Relaxed structures from a DFT study of antisite disorder in Pt2Al3 (P-3m1); long-range order parameter 0.75, where 1 is ordered and 0 random

They can include metastable forms, forms that only their symmetry keeps from distorting, and reference structures, such as a clean host or a free molecule. Many lattices were held, and may come from another functional. Learned potentials proposed many of the starting structures, and made any amorphous part.

A periodic cell (120 Al and 80 Pt atoms), relaxed in PBEsol with the lattice free:
200
Lattice="4.2803 -7.3664 10.3656 -12.758 -7.3092 0.0066 6.4391 -11.0587 -10.3796" pbc="T T T"
Pt -1.936 -15.954 -9.472
Pt 4.292 -12.318 -9.416
Al -4.154 -17.097 -8.579
Al -2.011 -13.505 -8.581
Al 2.093 -13.503 -8.552
Al 4.402 -9.923 -8.549
Al -1.913 -16.15 -7.052
Al -6.376 -15.688 -7.121
Al -4.077 -19.633 -7.038
Al 2.304 -15.839 -6.991
Al 4.253 -12.465 -6.985
Al 0.098 -12.142 -7.044
Pt -4.171 -17.134 -6.15
Pt 6.682 -13.493 -6.097
Pt 4.264 -9.82 -6.143
Pt 0.115 -17.397 -5.963
Al -2.121 -13.479 -5.951
Pt 1.982 -13.408 -6.013
Pt -0.003 -9.737 -5.999
Pt 4.32 -14.712 -5.588
Pt -6.586 -13.325 -5.596
Al -6.282 -18.414 -5.397
Al -2.175 -18.318 -5.295
Al -4.311 -14.768 -5.151
Al 2.137 -10.994 -5.182
Al 4.267 -7.538 -5.125
Al 0.127 -14.792 -5.03
Al -2.113 -10.913 -5.03
Al 2.341 -18.488 -4.807
Pt -6.354 -16.059 -4.593
Pt -2.088 -15.819 -4.455
Pt -4.111 -12.322 -4.468
Pt 4.301 -12.135 -4.535
Al -0.06 -19.569 -4.447
Pt 2.164 -15.985 -4.418
Pt 6.557 -15.801 -4.38
Pt -0.157 -12.343 -4.417
Al -8.516 -12.166 -4.431
Pt 2.101 -8.493 -4.408
Pt -4.156 -19.542 -4.29
Pt -2.184 -8.486 -4.336
Al -0.078 -7.352 -3.768
Al 2.57 -13.61 -3.366
Al 6.242 -13.415 -3.407
Al 0.08 -10.039 -3.388
Al -4.273 -9.786 -3.409
Al -2.156 -20.863 -3.258
Al -4.355 -17.15 -3.286
Al 0.028 -17.03 -3.344
Al -2.163 -13.5 -3.266
Al -8.456 -9.528 -3.283
Al -6.156 -13.834 -3.209
Al 4.565 -9.981 -3.24
Al 2.184 -6.054 -3.135
Pt 4.406 -17.249 -3.02
Al -2.824 -6.365 -3.027
Al 4.184 -19.633 -2.007
Al 2.287 -16.128 -2.008
Al 0.266 -19.617 -1.864
Pt -6.183 -16.056 -1.873
Al -2.095 -16.023 -1.948
Al 6.424 -15.982 -1.936
Al 0.006 -12.402 -1.869
Al -4.22 -12.158 -1.87
Al 2.167 -8.765 -1.918
Al -0.174 -4.675 -1.941
Al -1.938 -23.469 -1.841
Al -4.084 -19.576 -1.802
Pt 4.35 -12.339 -1.834
Al -8.549 -12.031 -1.788
Al -6.262 -8.499 -1.81
Al -2.127 -8.801 -1.655
Pt 0.131 -7.34 -1.266
Pt 6.747 -13.662 -0.968
Pt -4.325 -9.86 -0.957
Pt 2.08 -13.817 -0.851
Pt -6.531 -13.213 -0.916
Pt 0.177 -10.069 -0.948
Pt 2.319 -20.933 -0.787
Pt 0.123 -17.102 -0.797
Pt 8.548 -17.099 -0.849
Pt -2.253 -13.642 -0.798
Pt 4.165 -9.701 -0.757
Pt -8.502 -9.629 -0.809
Pt -6.353 -6.153 -0.793
Pt -2.096 -5.992 -0.773
Pt -3.887 -17.22 -0.675
Pt 2.047 -3.809 -0.742
Al -1.943 -20.95 -0.593
Al 4.361 -17.19 -0.643
Al 6.337 -11.03 -0.574
Pt -0.096 -2.306 -0.585
Al -4.525 -14.711 -0.461
Al 2.047 -6.146 -0.471
Al 2.309 -11.259 -0.443
Al -0.085 -14.663 -0.271
Al 4.455 -14.358 -0.257
Al -2.307 -3.604 -0.254
Al -8.412 -7.251 -0.16
Al 10.618 -18.372 -0.028
Al -8.36 -14.667 -0.05
Al 0.267 -22.212 0.107
Al 2.13 -18.503 0.055
Al -6.412 -10.966 0.098
Pt -2.094 -10.998 0.215
Al 6.579 -18.377 0.285
Pt -4.091 -7.451 0.378
Al -2.189 -18.569 0.532
Al 8.533 -14.714 0.509
Pt -1.991 -23.304 0.707
Pt 0.064 -19.703 0.711
Al -2.229 -15.858 0.727
Al 2.198 -15.878 0.677
Al -10.591 -8.873 0.65
Pt 4.314 -19.467 0.809
Pt 6.266 -15.94 0.769
Pt -4.399 -12.361 0.786
Pt -6.47 -8.592 0.835
Pt -1.542 -8.381 0.833
Pt 2.136 -8.351 0.814
Pt -4.599 -19.47 0.861
Pt -6.371 -15.893 0.906
Pt -8.588 -12.261 0.949
Pt 0.288 -12.27 0.87
Pt 4.342 -12.093 0.947
Pt -4.225 -4.798 0.919
Pt -0.009 -5.021 0.964
Al -3.842 -9.698 1.622
Al -2.091 -13.076 1.73
Al 0.041 -17.293 1.799
Al 6.259 -13.508 1.823
Al -6.413 -13.45 1.816
Al 0.22 -9.817 1.781
Al 4.202 -9.623 1.81
Al -6.162 -6.209 1.843
Al -2.169 -6.17 1.834
Al -4.512 -17.186 1.927
Al 4.313 -17.147 1.936
Al 2.306 -13.352 1.872
Al -8.361 -9.869 1.925
Al -0.146 -2.686 1.876
Pt -2.28 -20.809 1.959
Al 2.057 -5.995 2.082
Al -0.315 -19.756 3.249
Al -4.108 -19.634 3.259
Al 6.474 -16.102 3.286
Al 2.192 -16.002 3.337
Al -2.152 -15.945 3.35
Al -4.281 -12.198 3.271
Al 0.048 -12.132 3.265
Al 4.277 -11.946 3.334
Al -6.17 -8.663 3.251
Al -1.853 -8.584 3.3
Al 2.147 -8.488 3.266
Al -6.421 -15.809 3.37
Al -8.45 -12.251 3.445
Al -0.185 -4.951 3.448
Pt -4.064 -9.795 4.127
Pt 0.074 -17.192 4.231
Pt -2.086 -13.478 4.17
Pt 4.211 -9.632 4.299
Pt -2.211 -6.292 4.339
Pt -4.238 -17.269 4.406
Pt -6.313 -13.392 4.35
Pt 0.268 -9.744 4.413
Al 6.24 -13.637 4.513
Pt -8.314 -9.74 4.467
Pt 2.191 -6.214 4.53
Al 2.425 -13.588 4.636
Al -1.996 -18.267 5.132
Al -0.058 -14.793 5.055
Al -4.153 -14.662 5.104
Al -2.02 -11.073 5.096
Al -10.51 -10.959 5.191
Al -6.141 -11.012 5.22
Al -8.361 -14.603 5.324
Al 6.271 -10.828 5.305
Al -0.125 -7.197 5.359
Al 2.315 -11.043 5.599
Pt 0.24 -12.398 5.656
Pt 4.446 -12.411 5.812
Pt -1.98 -8.734 5.915
Al 2.09 -8.48 5.921
Pt -2.089 -15.886 6.03
Pt -6.21 -15.783 5.98
Pt -4.063 -12.33 6.007
Pt -8.384 -12.172 6.111
Pt -4.557 -9.61 6.876
Al -1.886 -13.367 7.038
Pt 3.913 -9.696 7.039
Al -6.187 -13.429 7.061
Al -0.145 -10.019 7.064
Al 2.133 -5.869 7.072
Al -6.612 -16.043 8.368
Pt -0.056 -12.07 8.417
Al -4.065 -12.172 8.494
Al 2.159 -8.482 8.574
Pt -0.027 -9.476 9.515
Pt -6.344 -13.659 9.589
Al -1.944 -11.021 10.167

A periodic cell (120 Al and 80 Pt atoms), relaxed in PBEsol with the lattice free:
200
Lattice="-6.3377 11.0456 5.2029 12.7456 7.4047 -0.0012 -2.0987 3.661 -15.5471" pbc="T T T"
Pt -2.044 3.764 -15.465
Pt 4.29 9.744 -14.653
Pt 8.508 9.79 -14.686
Pt 2.127 6.175 -14.636
Al -0.095 4.797 -13.804
Al 8.661 12.236 -13.806
Al 2.133 8.552 -13.72
Al 6.521 8.622 -13.747
Al 4.268 12.219 -13.733
Al -2.072 8.564 -13.62
Al 2.414 5.786 -12.236
Al -1.968 6.199 -12.225
Al -4.202 9.72 -12.209
Al 8.602 9.734 -12.241
Al -0.002 9.829 -12.205
Al 4.45 9.816 -12.162
Al 2.15 13.486 -12.208
Al 6.265 13.564 -12.235
Pt -4.204 12.209 -11.357
Pt -0.008 4.843 -11.3
Pt 6.449 15.933 -11.267
Pt -2.084 8.595 -11.174
Pt 6.552 8.688 -11.234
Pt 0.062 12.247 -11.205
Pt 4.264 12.264 -11.244
Pt 2.1 15.917 -11.229
Al 2.187 8.522 -11.059
Al 8.526 12.278 -11.113
Pt -2.043 15.922 -11.053
Pt 4.34 19.593 -10.993
Pt 4.272 7.388 -10.484
Al -2.1 10.997 -10.473
Al -6.267 10.992 -10.431
Al 4.278 14.722 -10.449
Al 2.188 18.393 -10.401
Al -1.936 3.621 -10.168
Al -0.139 7.291 -10.237
Al -4.258 7.432 -10.19
Al 2.119 11.173 -10.223
Al -4.152 14.706 -10.203
Al -0.012 14.73 -10.217
Al -2.04 18.329 -10.215
Al 6.303 10.969 -10.141
Pt 1.947 6.204 -9.757
Pt 4.352 17.104 -9.69
Pt -2.24 6.045 -9.622
Pt 0.136 9.728 -9.555
Pt 8.569 9.959 -9.592
Pt -2.123 13.282 -9.646
Pt 6.459 13.425 -9.599
Pt -4.211 9.805 -9.507
Pt 4.112 9.913 -9.487
Pt -6.21 13.385 -9.492
Pt 2.161 13.573 -9.519
Pt 0.176 17.266 -9.491
Al 6.21 8.38 -8.663
Al -4.231 12.172 -8.55
Al -0.046 12.219 -8.556
Al 4.289 12.317 -8.564
Al 2.256 16.05 -8.562
Al 0.121 5.018 -8.507
Al -2.066 8.619 -8.538
Al 8.536 12.265 -8.476
Al 6.25 16.05 -8.496
Al 4.333 19.466 -8.465
Al 4.19 5.464 -8.423
Al 2.155 8.395 -8.377
Pt -1.893 15.754 -8.298
Al 0.174 2.593 -7.082
Al -4.252 9.722 -7.05
Al 8.299 9.849 -7.11
Al 2.2 13.389 -7.087
Al -2.348 13.513 -7.129
Al 6.509 13.601 -7.086
Al -2.154 6.132 -7.046
Al 6.497 6.067 -7.006
Pt 2.304 6.211 -6.994
Al 4.255 9.767 -7.046
Al 0.075 9.872 -7.03
Al -6.268 13.49 -7.012
Pt 3.888 17.171 -7.012
Al -0.538 17.485 -7.032
Al -0.069 14.84 -6.763
Pt -2.058 8.529 -6.082
Pt 6.326 8.533 -6.128
Pt 8.497 12.252 -6.053
Pt 4.569 4.673 -5.987
Pt -0.15 4.95 -6.01
Pt -4.183 12.243 -5.983
Pt 0.09 12.362 -6.037
Pt 6.398 15.901 -6.023
Pt 4.393 19.8 -5.994
Al 10.637 8.603 -5.905
Pt 2.134 8.87 -5.945
Al 4.345 12.277 -5.85
Al 2.147 15.925 -5.89
Al 2.148 3.989 -5.722
Pt -2.087 15.693 -5.538
Al 4.138 7.271 -5.427
Al 0.099 7.379 -5.39
Al 6.383 18.378 -5.385
Al -2.039 11.031 -5.334
Al 2.296 18.481 -5.262
Al 8.541 14.72 -5.214
Al -2.153 3.829 -5.082
Al 8.378 7.37 -5.137
Al -4.253 14.64 -5.121
Al 6.489 10.953 -4.938
Pt -0.159 2.291 -4.674
Al 2.035 11.096 -4.671
Al 4.322 14.753 -4.661
Pt -4.162 9.784 -4.548
Pt -0.068 9.73 -4.371
Pt 8.635 9.747 -4.445
Pt 4.317 9.813 -4.436
Pt 6.451 13.441 -4.447
Al -1.498 13.619 -4.442
Al 1.699 13.744 -4.415
Pt 0.289 17.081 -4.421
Pt 6.348 6.171 -4.296
Pt 4.341 17.204 -4.317
Pt 2.054 6.126 -4.232
Pt -2.114 6.21 -4.204
Pt -6.229 13.393 -4.249
Pt 3.831 12.54 -3.459
Al 0.024 4.761 -3.394
Al 2.173 8.536 -3.38
Al 6.326 8.535 -3.382
Al 8.521 12.291 -3.361
Al 4.304 19.625 -3.361
Al 4.202 5.112 -3.335
Al -2.224 8.707 -3.31
Al 6.673 16.027 -3.317
Al 10.769 8.904 -3.178
Al -4.25 11.979 -3.213
Al 2.237 16.179 -3.218
Pt 0.157 12.328 -3.007
Al -0.127 9.933 -1.953
Al 4.467 10.106 -1.983
Pt -0.038 2.766 -1.877
Al 8.42 9.776 -1.867
Al -1.914 13.433 -1.916
Al 6.19 13.419 -1.92
Al 4.407 17.07 -1.906
Al 2.183 6.137 -1.806
Al 6.38 6.121 -1.795
Pt -4.246 9.859 -1.812
Al 2.314 13.62 -1.81
Al -2.516 6.421 -1.746
Pt 6.338 8.576 -0.877
Pt 8.428 12.168 -0.907
Pt 6.264 15.835 -0.897
Pt 4.266 4.912 -0.845
Pt 10.446 8.51 -0.839
Pt -1.921 8.729 -0.771
Al 2.22 8.88 -0.754
Al -0.059 4.96 -0.723
Pt 4.249 12.197 -0.701
Pt -3.948 12.557 -0.689
Pt 2.339 16.06 -0.724
Al 0.372 12.192 -0.594
Al -6.033 10.935 -0.356
Al 10.536 10.919 -0.163
Al 2.178 3.625 0.025
Al 8.453 7.335 0
Pt -4.172 7.411 0.033
Al 4.308 7.288 0.128
Al 6.38 10.999 0.071
Al 4.403 14.67 0.153
Al -0.077 7.458 0.359
Al -2.054 11.016 0.433
Al 0.15 14.762 0.424
Pt 0.299 9.86 0.647
Pt 2.04 6.181 0.736
Pt -1.969 5.902 0.757
Pt 4.216 9.7 0.795
Pt 2.269 13.603 0.819
Al -2.259 13.662 0.782
Al 4.411 17.306 0.756
Pt 0.011 2.66 0.877
Pt 8.477 9.769 0.888
Pt 6.476 13.384 0.855
Pt -4.194 10.004 0.993
Al 2.268 11.182 1.007
Al -2.513 8.329 1.781
Al 8.575 12.303 1.771
Pt -0.317 12.489 1.756
Pt 6.19 16.086 1.835
Al 2.152 8.518 1.915
Al -4.599 12.351 1.942
Al 4.476 12.357 1.897
Al 2.18 15.988 1.913
Al -0.114 9.994 3.197
Al 2.032 13.443 3.344
Al 6.438 13.718 3.301
Al -4.494 9.914 3.424
Al -1.988 13.483 3.422
Al 4.498 17.203 3.427
Pt -4.027 12.305 4.344
Pt 2.15 15.964 4.342

A periodic cell (120 Al and 80 Pt atoms), relaxed in PBEsol with the lattice free:
200
Lattice="4.2117 -7.34 10.342 10.6416 -3.7314 -10.4315 10.5544 11.0395 5.1814" pbc="T T T"
Al 12.741 -2.443 -8.572
Pt 10.878 -1.273 -7.134
Al 12.554 -4.871 -7.026
Pt 13.048 -2.505 -6.065
Pt 8.242 -2.371 -6.056
Pt 14.943 1.11 -6.078
Pt 10.632 -3.645 -5.61
Al 12.645 -0.061 -5.367
Al 16.98 -0.055 -5.16
Al 18.989 3.495 -5.181
Al 12.586 -7.127 -4.917
Al 18.865 6.198 -4.513
Pt 12.985 -4.773 -4.412
Pt 14.93 -1.259 -4.406
Pt 6.259 -1.224 -4.36
Pt 10.397 -1.184 -4.365
Pt 12.678 2.413 -4.369
Pt 16.926 2.354 -4.341
Al 10.685 -5.021 -3.54
Al 16.896 -2.556 -3.46
Al 8.452 -2.431 -3.387
Al 14.675 1.137 -3.446
Al 10.571 1.177 -3.364
Al 19.056 1.151 -3.393
Al 16.693 4.709 -3.432
Pt 12.675 -2.29 -3.279
Al 21.178 4.87 -3.278
Al 13.082 -4.508 -1.97
Al 8.294 -4.788 -1.904
Al 18.922 -1.358 -1.861
Al 6.323 -1.252 -1.949
Al 10.708 -1.32 -1.879
Al 14.695 -1.312 -1.908
Al 16.763 2.109 -1.916
Al 12.641 2.398 -1.884
Al 8.477 2.426 -1.812
Pt 15.248 5.783 -1.763
Al 19.298 6.346 -1.844
Pt 14.823 -6.114 -1.014
Al 10.641 -5.916 -0.982
Pt 16.839 -2.625 -0.977
Pt 10.623 1.229 -0.872
Pt 14.633 1.2 -0.91
Al 17.382 4.667 -0.864
Pt 20.935 4.682 -0.85
Pt 12.598 4.823 -0.869
Pt 8.346 -2.409 -0.78
Pt 6.331 1.106 -0.811
Pt 4.295 -2.411 -0.745
Pt 12.64 -2.424 -0.623
Pt 17.076 0.019 -0.602
Al 19.082 1.312 -0.516
Al 8.531 0.05 -0.293
Al 12.798 -7.482 -0.216
Al 4.067 0.056 -0.173
Al 14.803 3.709 -0.165
Al 6.357 -3.81 -0.093
Al 16.78 7.305 -0.147
Al 6.325 3.638 0.017
Al 10.563 3.64 -0.008
Al 12.726 -0.078 0.269
Al 14.699 -3.716 0.358
Pt 14.968 -8.594 0.486
Pt 16.902 -5.019 0.54
Pt 21.393 2.247 0.514
Pt 12.552 -5.196 0.559
Al 10.712 -3.504 0.632
Al 6.303 -1.215 0.623
Al 21.082 -0.2 0.629
Pt 17.026 2.624 0.64
Pt 8.636 -4.9 0.698
Pt 15.019 -1.188 0.747
Pt 18.967 -1.459 0.796
Pt 1.965 -1.235 0.803
Pt 4.207 2.423 0.82
Pt 8.434 2.44 0.844
Pt 10.539 6.028 0.808
Pt 18.831 6.107 0.776
Pt 10.436 -1.062 0.874
Pt 12.703 2.425 0.857
Pt 14.731 6.127 0.908
Al 19.324 3.657 1.056
Al 15.015 1.25 1.705
Al 18.889 -6.102 1.778
Al 16.908 -2.663 1.836
Al 20.939 -2.683 1.822
Al 10.562 1.3 1.826
Al 8.457 4.883 1.811
Al 12.658 4.877 1.798
Al 16.754 4.914 1.829
Al 13.182 -9.733 1.888
Al 15.273 -6.398 1.938
Al 10.518 -6.229 1.895
Al 4.186 -2.389 1.884
Al 8.396 -2.276 1.931
Al 23.383 1.129 1.91
Al 6.334 1.202 1.869
Al 14.744 8.534 1.855
Pt 12.832 -2.696 2.011
Pt 19.334 1.188 2.043
Pt 12.658 -7.284 2.609
Pt 6.311 -1.233 3.012
Al 21.15 2.603 3.144
Al 8.587 -4.868 3.204
Al 12.71 -4.808 3.25
Pt 16.946 -4.775 3.227
Al 14.697 -1.173 3.188
Al 18.569 -0.949 3.175
Al 17.136 2.39 3.247
Al 10.846 -1.503 3.289
Al 4.306 2.505 3.317
Al 8.382 2.542 3.318
Al 12.885 2.524 3.298
Al 10.573 6.131 3.27
Al 12.661 9.733 3.276
Al 10.408 -8.602 3.356
Al 6.348 6.02 3.367
Al 14.73 6.141 3.372
Al 20.957 -0.085 4.087
Pt 3.962 -2.581 4.281
Pt 21.318 -2.552 4.291
Pt 14.859 1.223 4.277
Pt 16.9 4.842 4.298
Pt 8.474 4.885 4.322
Pt 12.674 4.913 4.319
Pt 14.608 -6.155 4.4
Pt 6.601 -5.889 4.372
Pt 8.678 -2.605 4.436
Pt 23.105 1.086 4.45
Pt 6.437 1.351 4.358
Al 14.931 -3.797 4.542
Al 6.277 -3.412 4.533
Pt 16.781 -2.199 4.466
Al 10.579 1.256 4.47
Al 10.566 8.571 4.579
Al 18.937 -3.731 4.725
Pt 12.896 -2.351 4.699
Al 4.433 -0.105 4.742
Pt 19.078 1.411 4.733
Al 10.697 -3.867 4.964
Al 8.35 -0.084 5.091
Al 8.435 -7.409 5.174
Al 12.521 -7.306 5.247
Al 16.966 0.128 5.218
Al 14.79 3.668 5.217
Al 12.809 0.054 5.257
Al 19.004 3.747 5.269
Al 10.562 3.833 5.327
Al 12.802 7.324 5.321
Pt 19.153 -1.294 5.706
Al 8.295 -4.791 5.92
Pt 10.571 -1.006 5.938
Pt 12.625 -4.919 6.038
Pt 4.011 -4.843 5.988
Al 14.903 -1.451 5.981
Pt 6.361 -1.277 5.964
Al 21.179 2.087 5.958
Pt 8.542 2.464 6.025
Pt 12.584 2.454 5.983
Pt 14.836 6.091 6.05
Pt 10.566 6.305 5.955
Pt 16.834 2.503 6.098
Al 5.844 -6.39 6.822
Al 10.558 -6.138 6.917
Al 4.265 -2.411 6.922
Al 8.502 -2.228 7.013
Al 14.815 1.249 7.014
Al 12.671 4.919 6.984
Al 16.962 4.931 7.011
Al 12.399 -2.555 7.086
Al 17.445 -2.591 7.066
Al 10.502 1.279 7.125
Al 18.996 0.759 7.172
Al 4.241 -4.729 8.421
Al 6.286 -1.217 8.438
Al 10.439 6.162 8.443
Al 8.494 -4.883 8.516
Al 14.752 -1.244 8.549
Al 12.719 2.285 8.511
Al 14.855 6.038 8.531
Al 10.587 -1.106 8.551
Al 16.807 2.539 8.572
Pt 6.317 -6.114 9.247
Pt 12.627 -2.455 9.494
Pt 8.503 -2.447 9.457
Pt 14.745 1.105 9.51
Pt 18.909 1.236 9.525
Pt 10.519 1.287 9.547
Al 12.602 4.851 9.661
Pt 14.788 3.778 9.835
Al 4.236 -7.225 10.192
Al 6.395 -3.675 10.158
Al 16.857 -0.071 10.264
Al 8.401 -0.035 10.27
Al 12.654 0.04 10.566
Pt 12.646 2.562 11.094
Pt 10.531 -1.261 11.211
Pt 16.898 2.352 11.152
Pt 14.755 1.169 12.558
Al 12.7 2.251 13.519
